Relaxed point defects in CZrN4Sc3Hf (I4mm)

Each is one defect in a periodic cell, named by the atoms that it adds and removes. Nearby atoms may have rearranged, and its site needn't be the most stable one. Unless it was free, the lattice is the bulk crystal's, which may come from another functional.

Cu in place of one Sc atom (C9CuHf9N36Sc26Zr9), relaxed in r2SCAN:
90
Lattice="9.6515 0 0 -4.8258 -4.8258 11.3599 0 -19.303 22.7199" pbc="T T T"
C 6.432 0.002 -0.002
N 1.601 -1.603 2.301
N 4.823 -1.615 2.32
N 8.04 -1.607 2.304
N 6.498 -3.152 4.546
N 3.125 -3.128 4.531
N -0.004 -3.217 4.553
N 1.628 -4.824 6.79
N 8.046 -4.824 6.801
Sc 0.006 -3.215 6.823
Sc 3.244 -3.24 6.785
Sc 6.426 -3.225 6.815
N 4.827 -4.824 6.895
Sc -1.604 -4.824 9.027
Sc 1.615 -4.824 9.022
Sc 4.828 -4.824 9.024
N 0.002 -6.428 9.059
N 3.214 -6.437 9.066
N 6.44 -6.437 9.07
Hf -0.002 -6.435 11.292
Hf 3.212 -6.436 11.292
Hf 6.437 -6.437 11.294
C 1.609 -8.039 11.356
C 4.823 -8.042 11.358
C 8.039 -8.039 11.353
N -0.012 -9.65 13.549
Zr 4.823 -11.26 13.667
Zr 1.583 -11.235 13.695
Zr 8.059 -11.239 13.705
N 3.209 -9.65 13.68
N 6.437 -9.65 13.678
Zr -1.592 -8.062 13.705
Zr 1.584 -8.064 13.694
Zr 4.823 -8.04 13.668
N -1.701 -11.346 15.891
N 1.672 -11.322 15.906
N 4.821 -11.257 15.913
Sc 3.21 -12.863 15.979
Sc 6.428 -12.869 15.977
Sc -0.011 -12.833 15.973
Sc -3.173 -9.65 15.968
Sc 3.211 -9.65 15.977
Cu 0.391 -9.654 16.268
Sc -1.582 -11.235 18.146
Sc 1.605 -14.476 18.181
Sc 4.822 -14.476 18.19
Sc 8.038 -14.476 18.18
N 0.001 -12.855 18.154
N 3.22 -12.872 18.167
N 6.428 -12.873 18.166
Sc 4.831 -11.259 18.182
Sc 1.6 -11.249 18.176
Sc -0.003 -16.085 20.385
Sc 3.212 -16.088 20.381
Sc 6.441 -16.092 20.377
N -1.605 -14.476 20.418
N 1.602 -14.476 20.419
N 4.825 -14.476 20.413
Sc -3.211 -12.86 20.377
Sc -0.003 -12.867 20.384
Sc 3.212 -12.863 20.381
Hf 4.824 -14.476 22.637
C -0.002 -19.301 22.723
C 3.217 -19.302 22.719
Hf 1.611 -17.689 22.654
Hf 4.824 -17.691 22.652
Hf 8.037 -17.689 22.652
C -0.002 -16.083 22.718
C 3.213 -16.087 22.713
C 6.435 -16.086 22.716
Hf -1.612 -14.476 22.65
Hf 1.609 -14.476 22.652
Zr -0.006 -19.301 25.025
Zr 3.212 -19.301 25.03
Zr 6.43 -19.301 25.031
N -1.612 -17.692 25.024
N 1.601 -17.697 25.021
N 4.823 -17.685 25.041
Sc -1.616 -20.914 27.338
Sc 1.603 -20.908 27.337
Sc 4.815 -20.945 27.333
N -3.224 -19.301 27.273
N -0.014 -19.301 27.264
N 3.216 -19.301 27.273
N -1.605 -20.905 29.527
N 1.602 -20.904 29.526
N 4.826 -20.922 29.513
N -3.212 -22.514 31.79
N 0.002 -22.523 31.779
N 3.214 -22.515 31.786

Cu in place of one Hf atom (C9CuHf8N36Sc27Zr9), relaxed in r2SCAN:
90
Lattice="9.6515 0 0 -4.8258 -4.8258 11.3599 0 -19.303 22.7199" pbc="T T T"
C 3.224 0.002 -0.002
C 6.433 0.002 -0.002
N 1.616 -1.612 2.314
N 4.829 -1.612 2.308
N 8.041 -1.612 2.314
N 0.003 -3.218 4.558
N 3.215 -3.211 4.577
N 6.442 -3.211 4.578
N 1.605 -4.824 6.811
N 4.829 -4.824 6.836
N 8.052 -4.824 6.811
Sc 0.003 -3.217 6.828
Sc 3.211 -3.207 6.844
Sc 6.446 -3.207 6.845
Sc -1.606 -4.824 9.04
Sc 1.611 -4.824 9.04
Sc 4.828 -4.824 9.031
N 0.003 -6.452 9.073
N 3.22 -6.433 9.07
N 6.438 -6.433 9.07
Hf 0.003 -6.469 11.293
Hf 3.211 -6.441 11.291
Hf 6.446 -6.441 11.291
C -1.617 -8.03 11.383
C 1.623 -8.03 11.384
C 4.829 -8.045 11.357
Zr 1.582 -11.23 13.642
Zr 8.074 -11.23 13.642
Zr -1.577 -8.07 13.642
Zr 1.582 -8.07 13.642
Zr 4.829 -11.259 13.654
N 3.215 -9.65 13.668
N 6.442 -9.65 13.668
Zr 4.829 -8.041 13.654
N 0.003 -9.649 13.862
N -1.61 -11.263 15.937
N 1.616 -11.263 15.937
N 4.829 -11.255 15.918
Sc 0.003 -12.862 15.978
Sc 3.212 -12.859 15.967
Sc 6.445 -12.859 15.967
Sc -3.209 -9.65 15.978
Sc 3.215 -9.65 15.978
Sc 0.003 -9.65 16.02
Sc 1.61 -14.476 18.188
Sc 4.828 -14.476 18.159
Sc 8.047 -14.476 18.188
N 0.003 -12.873 18.171
N 3.211 -12.858 18.154
N 6.446 -12.858 18.154
Sc -1.615 -11.267 18.204
Sc 1.62 -11.267 18.204
Sc 4.828 -11.258 18.188
N 4.829 -14.476 20.262
Sc 0.003 -16.084 20.4
Sc 3.254 -16.05 20.398
Sc 6.403 -16.051 20.398
N -1.625 -14.476 20.433
N 1.631 -14.476 20.433
Sc -3.249 -12.901 20.398
Sc 0.003 -12.867 20.4
Sc 3.254 -12.901 20.398
Cu 4.827 -14.479 22.414
C 0.003 -19.301 22.728
Hf 1.62 -17.684 22.651
Hf 4.829 -17.657 22.653
Hf 8.037 -17.684 22.651
C -3.203 -16.096 22.743
C 0.003 -16.08 22.718
C 3.208 -16.096 22.743
Hf -1.642 -14.476 22.653
Hf 1.648 -14.476 22.653
Zr 0.003 -19.302 25.02
Zr 3.22 -19.301 25.014
Zr 6.437 -19.301 25.014
N -1.61 -17.688 25.034
N 1.616 -17.688 25.034
N 4.829 -17.688 25.028
Sc -1.614 -20.918 27.327
Sc 1.62 -20.918 27.327
Sc 4.828 -20.915 27.338
N -3.217 -19.301 27.278
N 0.003 -19.301 27.263
N 3.223 -19.301 27.278
N -1.614 -20.918 29.513
N 1.62 -20.918 29.513
N 4.829 -20.904 29.531
N -3.214 -22.518 31.79
N 0.003 -22.499 31.793
N 3.22 -22.518 31.79

Cu in place of one Zr atom (C9CuHf9N36Sc27Zr8), relaxed in r2SCAN:
90
Lattice="9.6515 0 0 -4.8258 -4.8258 11.3599 0 -19.303 22.7199" pbc="T T T"
N 1.659 -1.659 2.317
N 7.97 -1.676 2.315
N 4.824 -1.597 2.317
N -0.001 -3.203 4.555
N 3.218 -3.218 4.564
N 6.427 -3.22 4.566
N 1.606 -4.824 6.804
N 4.826 -4.824 6.804
N 8.047 -4.824 6.804
Sc 0 -3.213 6.829
Sc 3.21 -3.209 6.827
Sc 6.441 -3.209 6.826
Sc -1.605 -4.824 9.031
Sc 1.614 -4.824 9.036
Sc 4.827 -4.824 9.04
N 0.002 -6.427 9.071
N 3.211 -6.44 9.064
N 6.444 -6.441 9.062
Hf 0.005 -6.435 11.305
Hf 3.232 -6.421 11.334
Hf 6.43 -6.426 11.314
C 4.827 -4.824 11.256
C 1.607 -8.043 11.358
C 4.827 -8.035 11.378
C 8.045 -8.044 11.357
Zr 4.815 -11.307 13.671
Zr 1.59 -11.243 13.676
Zr 8.052 -11.248 13.674
N -0.014 -9.651 13.686
N 3.227 -9.651 13.677
N 6.423 -9.65 13.675
Zr -1.6 -8.052 13.674
Zr 1.589 -8.058 13.676
Zr 4.815 -7.992 13.671
Sc 3.256 -12.908 15.948
N -1.607 -11.256 15.924
N 1.602 -11.254 15.926
N 4.825 -11.271 15.914
Sc 0.001 -12.863 15.972
Sc 6.394 -12.907 15.952
Sc -0.004 -9.65 15.995
Sc 3.21 -9.65 15.971
Sc -3.216 -9.65 15.97
Sc 1.613 -14.476 18.189
Sc 4.827 -14.475 18.198
Sc 8.04 -14.476 18.19
N 0 -12.87 18.165
N 3.211 -12.861 18.175
N 6.441 -12.861 18.174
Sc -1.616 -11.265 18.187
Sc 1.615 -11.266 18.186
Sc 4.826 -11.262 18.189
Sc -0.001 -16.085 20.393
Sc 3.211 -16.091 20.391
Sc 6.445 -16.094 20.395
N -1.602 -14.476 20.431
N 1.604 -14.476 20.431
N 4.826 -14.476 20.445
Sc -3.207 -12.858 20.395
Sc -0.001 -12.866 20.394
Sc 3.211 -12.86 20.392
Hf 4.825 -14.476 22.635
C 3.217 -19.301 22.734
C 6.444 -19.301 22.74
Hf 1.605 -17.699 22.672
Hf 4.831 -17.691 22.665
Hf 8.058 -17.705 22.694
C -3.219 -16.083 22.718
C 0.002 -16.091 22.738
C 3.22 -16.082 22.717
Hf -1.612 -14.476 22.666
Hf 1.61 -14.476 22.666
Cu 0.272 -19.297 24.612
Zr 3.187 -19.302 25.031
Zr 6.494 -19.302 25.033
N 4.824 -17.703 25.037
N -1.681 -17.625 25.034
N 1.661 -17.639 25.038
Sc -1.57 -20.87 27.308
Sc 1.567 -20.87 27.312
Sc 4.827 -20.915 27.332
N -3.205 -19.301 27.277
N 3.206 -19.301 27.273
N -0.002 -19.302 27.415
N -1.615 -20.917 29.534
N 1.615 -20.916 29.534
N 4.825 -20.907 29.524
N -3.208 -22.511 31.782
N 0.002 -22.524 31.79
N 3.211 -22.512 31.784

Cu in place of one C atom (C8CuHf9N36Sc27Zr9), relaxed in r2SCAN:
90
Lattice="9.6515 0 0 -4.8258 -4.8258 11.3599 0 -19.303 22.7199" pbc="T T T"
N 1.624 -1.62 2.343
N 4.829 -1.608 2.323
N 8.033 -1.62 2.343
N 0.003 -3.219 4.561
N 3.222 -3.218 4.568
N 6.435 -3.218 4.568
N 1.609 -4.824 6.797
N 4.829 -4.824 6.803
N 8.048 -4.824 6.797
Sc 0.003 -3.22 6.836
Sc 3.205 -3.201 6.821
Sc 6.452 -3.201 6.821
Sc 4.829 -4.824 8.895
N 6.447 -6.443 9.05
Sc -1.607 -4.824 9.036
Sc 1.613 -4.824 9.035
N 0.003 -6.435 9.052
N 3.21 -6.443 9.05
C 1.6 -8.053 11.345
C 8.057 -8.053 11.345
C 4.828 -8.041 11.342
Hf 3.111 -6.542 11.285
Hf 6.546 -6.542 11.286
Hf 0.003 -6.427 11.287
C -1.606 -4.824 11.342
C 1.612 -4.824 11.342
Zr 1.611 -11.258 13.681
Zr 4.829 -11.267 13.657
Zr 8.046 -11.258 13.681
N 0.003 -9.65 13.683
N 3.219 -9.65 13.683
N 6.438 -9.65 13.683
Zr -1.605 -8.042 13.681
Zr 1.611 -8.042 13.681
Zr 4.829 -8.033 13.657
N -1.604 -11.256 15.928
N 1.609 -11.256 15.928
N 4.828 -11.255 15.921
Sc 0.003 -12.877 15.978
Sc 3.205 -12.852 15.983
Sc 6.452 -12.852 15.982
Sc -3.224 -9.65 15.978
Sc 0.003 -9.65 15.966
Sc 3.229 -9.65 15.978
Sc 1.607 -14.476 18.196
Sc 4.829 -14.476 18.191
Sc 8.051 -14.476 18.196
N 0.003 -12.869 18.157
N 3.218 -12.865 18.162
N 6.439 -12.865 18.162
Sc -1.621 -11.273 18.181
Sc 1.626 -11.273 18.181
Sc 4.828 -11.254 18.196
Sc 0.003 -16.086 20.396
Sc 3.233 -16.072 20.378
Sc 6.424 -16.071 20.378
N -1.608 -14.476 20.412
N 1.613 -14.476 20.412
N 4.829 -14.476 20.407
Sc -3.227 -12.88 20.378
Sc 0.003 -12.866 20.395
Sc 3.233 -12.88 20.378
Hf 4.828 -17.699 22.647
Hf 1.72 -17.584 22.646
Hf 7.937 -17.584 22.645
Hf -1.6 -14.476 22.647
Hf 1.606 -14.476 22.647
Cu 0.003 -19.301 22.728
C 0.003 -16.084 22.702
C 3.231 -16.073 22.705
C 6.426 -16.073 22.705
Hf 4.828 -14.476 22.672
Zr 3.211 -19.301 25.017
Zr 6.446 -19.301 25.017
N 4.829 -17.692 25.043
N -1.618 -17.68 25.062
N 1.624 -17.68 25.062
Zr 0.003 -19.301 25.179
Sc -1.621 -20.925 27.343
Sc 1.626 -20.925 27.342
Sc 4.829 -20.901 27.338
N -3.218 -19.302 27.281
N 0.003 -19.301 27.307
N 3.224 -19.302 27.281
N -1.607 -20.912 29.522
N 1.613 -20.912 29.522
N 4.829 -20.908 29.516
N -3.204 -22.508 31.77
N 0.003 -22.517 31.772
N 3.21 -22.509 31.77

Cu in place of one N atom (C9CuHf9N35Sc27Zr9), relaxed in r2SCAN:
90
Lattice="9.6515 0 0 -4.8258 -4.8258 11.3599 0 -19.303 22.7199" pbc="T T T"
N 1.607 -1.603 2.315
N 4.829 -1.602 2.321
N 8.05 -1.603 2.315
N 0.003 -3.218 4.558
N 3.217 -3.212 4.573
N 6.44 -3.212 4.573
N 1.615 -4.824 6.795
N 4.829 -4.824 6.801
N 8.042 -4.824 6.795
Sc 0.003 -3.209 6.831
Sc 3.237 -3.233 6.797
Sc 6.42 -3.233 6.797
N 0.003 -6.417 9.05
Sc -1.605 -4.824 9.033
Sc 1.61 -4.824 9.034
Sc 4.828 -4.824 9.046
N 3.235 -6.418 9.053
N 6.422 -6.418 9.053
Hf 0.003 -6.443 11.285
Hf 3.224 -6.429 11.336
Hf 6.434 -6.429 11.336
C 4.829 -4.824 11.345
C -1.607 -8.04 11.356
C 1.612 -8.04 11.356
C 4.829 -8.043 11.355
C -1.604 -4.824 11.355
C 1.61 -4.824 11.355
Hf 0.003 -9.65 11.566
Zr 1.626 -11.273 13.675
Zr 8.031 -11.273 13.675
Zr 4.828 -11.249 13.657
N 0.003 -9.65 13.72
N 3.225 -9.65 13.681
N 6.432 -9.65 13.681
Zr 4.828 -8.051 13.657
Zr -1.621 -8.027 13.675
Zr 1.626 -8.027 13.675
N -1.609 -11.262 15.933
N 1.615 -11.262 15.933
N 4.829 -11.256 15.918
Sc 0.003 -9.65 15.944
Sc 0.003 -12.876 15.978
Sc 3.203 -12.85 15.95
Sc 6.454 -12.85 15.95
Sc -3.223 -9.65 15.978
Sc 3.229 -9.65 15.978
Sc 4.828 -14.476 17.999
Sc 1.618 -14.476 18.191
Sc 8.039 -14.476 18.191
N 0.003 -12.864 18.155
N 3.217 -12.864 18.16
N 6.44 -12.864 18.16
Sc 4.829 -11.265 18.191
Sc -1.589 -11.242 18.157
Sc 1.594 -11.242 18.157
Sc 3.083 -16.221 20.379
Sc 6.574 -16.221 20.379
Sc 0.003 -16.083 20.393
N -1.59 -14.476 20.41
N 1.596 -14.476 20.41
Sc 0.003 -12.868 20.393
Sc -3.078 -12.73 20.379
Sc 3.083 -12.73 20.379
Cu 4.829 -14.476 20.495
Hf 4.829 -17.683 22.645
Hf -1.616 -14.476 22.645
Hf 1.621 -14.476 22.645
Hf 1.608 -17.697 22.696
Hf 8.049 -17.696 22.696
C -3.213 -16.085 22.716
C 0.003 -16.083 22.715
C 3.219 -16.085 22.716
Zr 0.003 -19.301 25.019
Zr 3.23 -19.302 25.017
Zr 6.427 -19.302 25.017
N -1.602 -17.697 25.035
N 1.607 -17.697 25.035
N 4.829 -17.698 25.041
Sc -1.622 -20.927 27.31
Sc 1.628 -20.927 27.31
Sc 4.829 -20.901 27.338
N -3.217 -19.301 27.278
N 0.003 -19.302 27.278
N 3.222 -19.301 27.278
N -1.609 -20.913 29.52
N 1.614 -20.913 29.52
N 4.829 -20.913 29.515
N -3.23 -22.534 31.773
N 0.003 -22.534 31.769
N 3.235 -22.534 31.773
